Relaxed structures: bilayer CrCl3 (group 12)

The layers stand free in vacuum.

One layer alone (6 Cl and 2 Cr atoms), relaxed in r2SCAN+rVV10:
8
Lattice="5.9639 -0.0011 0 -2.9799 5.1661 0 0 0 22.68" pbc="T T F"
Cl 4.835 1.704 12.899
Cl 1.854 3.209 12.899
Cl -0.939 5.04 12.899
Cr 2.91 1.596 14.235
Cr -0.071 3.318 14.235
Cl 0.985 1.705 15.571
Cl 3.968 3.208 15.57
Cl 0.798 5.04 15.57
